Relaxed surfaces of BeHgO2 (I-4m2)

Miller indices refer to the conventional cell with roughly a = 2.9 Å, c = 11.2 Å. A slab's termination, or an adsorbate's site, needn't be the most stable one. Unless it was free, the lattice is the bulk crystal's, which may come from another functional.

A (110) slab (14 Be, 14 Hg and 28 O atoms), relaxed in r2SCAN+rVV10 with the first 22 atoms held:
56
Lattice="5.9809 0 0 2.837 7.7345 0 0 0 28.5572" pbc="T T F"
O 5.553 1.254 12.219
Hg 3.7 1.934 12.219
O 1.847 2.613 12.219
O 6.971 5.121 12.219
Hg 5.118 5.801 12.219
O 3.265 6.481 12.219
Be 0.709 1.934 13.249
Be 2.128 5.801 13.249
Hg 2.99 0 14.279
O 1.137 0.68 14.279
O 6.262 3.188 14.279
Hg 4.409 3.867 14.279
O 2.556 4.547 14.279
O 7.681 7.055 14.279
Be 0 0 15.308
Be 1.418 3.867 15.308
O 5.553 1.254 16.338
Hg 3.7 1.934 16.338
O 1.847 2.613 16.338
O 6.971 5.121 16.338
Hg 5.118 5.801 16.338
O 3.265 6.481 16.338
O 1.775 2.471 7.788
Hg 4.859 5.941 7.926
Hg 3.615 1.996 7.951
O 2.97 6.498 8.083
O 6.655 5.289 8.166
O 5.498 1.485 8.28
Be 6.629 2.468 8.814
Be 5.907 0.095 8.932
Be 7.923 5.628 8.998
O 1.041 0.455 10.098
O 6.275 3.287 10.144
Hg 4.392 3.927 10.084
O 2.492 4.506 10.078
O 7.701 7.207 10.101
Hg 5.79 7.729 10.077
Be 7.392 3.881 11.179
Be 8.812 7.724 11.283
Be 2.152 5.793 17.269
Be 0.756 1.869 17.373
O 2.693 4.649 18.337
O 1.236 0.657 18.391
Hg 4.53 3.814 18.414
Hg 3.11 0.014 18.51
O 6.356 3.005 18.496
O 7.705 6.81 18.563
Be 1.663 3.549 19.357
Be 2.398 5.703 19.59
Be 0.621 0.172 19.788
O 2.77 2.512 19.775
O 3.741 6.362 20.198
O 7.364 4.775 20.446
Hg 5.54 5.55 20.525
Hg 4.393 1.801 20.65
O 6.051 0.89 21.009

A (112) slab (7 Be, 7 Hg and 14 O atoms), relaxed in r2SCAN+rVV10:
28
Lattice="4.1192 0 0 0 5.9809 0 0 0 27.1012" pbc="T T F"
O 3.5 1.335 7.134
Hg 3.236 3.187 7.624
Be 3.889 0.249 8.13
O 2.934 4.999 8.369
O 1.002 0.449 9.111
Hg 1.082 2.346 9.65
Be 2.002 5.29 9.734
O 0.98 4.175 10.352
O 3.064 5.707 10.956
Hg 3.093 1.587 11.612
Be 4.089 4.573 11.631
O 3.063 3.438 12.289
O 1.007 4.989 12.88
Hg 1.025 0.863 13.551
Be 2.036 3.853 13.551
O 1.007 2.717 14.221
O 3.063 4.269 14.812
Hg 3.093 0.139 15.49
Be 4.089 3.134 15.47
O 3.064 1.999 16.145
O 0.98 3.531 16.75
Be 2.002 2.417 17.367
Hg 1.082 5.36 17.451
O 1.002 1.276 17.99
O 2.934 2.708 18.732
Be 3.889 1.477 18.971
Hg 3.236 4.519 19.477
O 3.5 0.391 19.967

A (211) slab (16 Be, 16 Hg and 32 O atoms), relaxed in r2SCAN+rVV10 with the first 24 atoms held:
64
Lattice="6.513 0 0 -2.6052 11.3056 0 0 0 24.4915" pbc="T T F"
O 1.954 5.2 10.952
O 3.908 10.853 10.952
Hg 1.954 3.239 11.179
Hg 3.908 8.892 11.179
O 1.954 1.278 11.407
O 3.908 6.931 11.407
Be 5.21 0.45 11.503
Be 0.651 6.103 11.503
O -0.651 5.35 12.246
O 1.303 11.003 12.246
Hg -0.651 3.389 12.473
Hg 1.303 9.042 12.473
O 5.862 1.429 12.701
O 1.303 7.081 12.701
Be 2.605 0.6 12.797
Be 4.559 6.253 12.797
O 3.257 5.5 13.54
O -1.303 11.153 13.54
Hg 3.257 3.539 13.767
Hg -1.303 9.192 13.767
O 3.257 1.579 13.995
O -1.303 7.231 13.995
Be 0 0.75 14.091
Be 1.954 6.403 14.091
O -1.993 10.597 6.643
Hg 2.344 0.431 6.889
Hg -1.459 8.653 7.081
O -0.866 6.873 7.559
O 3.716 1.452 7.874
Be 3.707 11.222 7.884
O 2.37 10.559 8.259
O 0.52 4.9 8.443
Hg 0.622 2.926 8.467
Hg 2.496 8.581 8.531
O 0.579 0.953 8.773
Be -0.813 5.844 8.767
Be 3.935 0.329 9.045
O 2.609 6.664 8.987
Be 1.35 5.84 9.394
O 4.469 5.079 9.459
O -0.088 10.754 9.52
Hg 4.505 3.098 9.745
Hg -0.039 8.754 9.822
O 0.135 6.72 10.065
O 4.608 1.164 10.209
Be 1.283 0.312 10.269
Be 3.421 6.001 10.25
O 0.629 5.785 14.816
O 0.819 1.775 15.032
Be 2.232 1.17 15.14
O 2.908 11.166 15.141
Hg 0.699 3.81 15.216
Be -0.605 6.662 15.442
O 2.62 7.194 15.352
Hg 2.801 9.162 15.369
Be 3.354 5.874 15.913
O 2.714 4.453 16.045
Be 4.574 0.761 16.093
O 3.023 0.404 16.233
O 4.844 5.761 16.259
Hg -0.019 9.77 16.406
O -0.456 7.913 16.456
Hg 4.837 3.76 16.729
O 5.113 1.839 16.976

A (110) slab (20 Be, 20 Hg and 40 O atoms), relaxed in r2SCAN+rVV10 with the first 30 atoms held:
80
Lattice="5.9809 0 0 2.837 7.7345 0 0 0 34.7361" pbc="T T F"
Hg 2.99 0 14.279
O 1.137 0.68 14.279
O 6.262 3.188 14.279
Hg 4.409 3.867 14.279
O 2.556 4.547 14.279
O 7.681 7.055 14.279
Be 0 0 15.308
Be 1.418 3.867 15.308
O 5.553 1.254 16.338
Hg 3.7 1.934 16.338
O 1.847 2.613 16.338
O 6.971 5.121 16.338
Hg 5.118 5.801 16.338
O 3.265 6.481 16.338
Be 0.709 1.934 17.368
Be 2.128 5.801 17.368
Hg 2.99 0 18.398
O 1.137 0.68 18.398
O 6.262 3.188 18.398
Hg 4.409 3.867 18.398
O 2.556 4.547 18.398
O 7.681 7.055 18.398
Be 0 0 19.428
Be 1.418 3.867 19.428
O 5.553 1.254 20.457
Hg 3.7 1.934 20.457
O 1.847 2.613 20.457
O 6.971 5.121 20.457
Hg 5.118 5.801 20.457
O 3.265 6.481 20.457
O 1.091 2.577 7.891
Hg 2.95 2.125 8.029
Hg 4.084 6.145 7.969
O 8.126 6.579 8.064
O 4.809 1.546 8.435
O 5.8 5.511 8.659
Be 7.313 5.499 8.911
Be 5.177 0.131 9.035
Be 6.109 2.268 9.085
O 0.516 0.62 9.976
O 2.042 4.531 9.96
Hg 4 4.067 10.081
Hg 2.448 0.169 10.155
O 5.823 3.275 10.342
O 7.197 7.424 10.386
Be 7.088 3.9 11.192
Be 5.642 0.082 11.366
O 1.683 2.575 12.071
O 3.086 6.46 12.12
Hg 3.593 2.044 12.186
Hg 4.988 5.866 12.193
O 6.82 5.13 12.299
O 5.412 1.289 12.402
Be 6.623 1.948 13.273
Be 8.02 5.79 13.262
Be 0.78 1.885 21.444
Be 2.199 5.731 21.486
O 1.31 0.615 22.31
O 2.68 4.422 22.42
Hg 4.557 3.807 22.549
Hg 3.194 0.037 22.555
O 6.372 2.993 22.664
O 7.842 6.94 22.654
Be 3.196 7.612 23.362
Be 1.725 3.581 23.518
O 3.897 6.488 24.29
O 2.352 2.283 24.383
Hg 5.67 5.585 24.497
Hg 4.268 1.799 24.725
O 7.394 4.603 24.754
O 6.08 0.889 24.854
Be 1.519 1.719 25.703
Be 2.585 5.008 25.749
Be 3.539 7.277 25.673
O 3.898 4.238 25.896
O 2.008 0.246 26.323
O 2.489 6.396 26.544
Hg 6.66 7.236 26.634
Hg 5.524 3.496 26.778
O 1.234 2.583 26.978
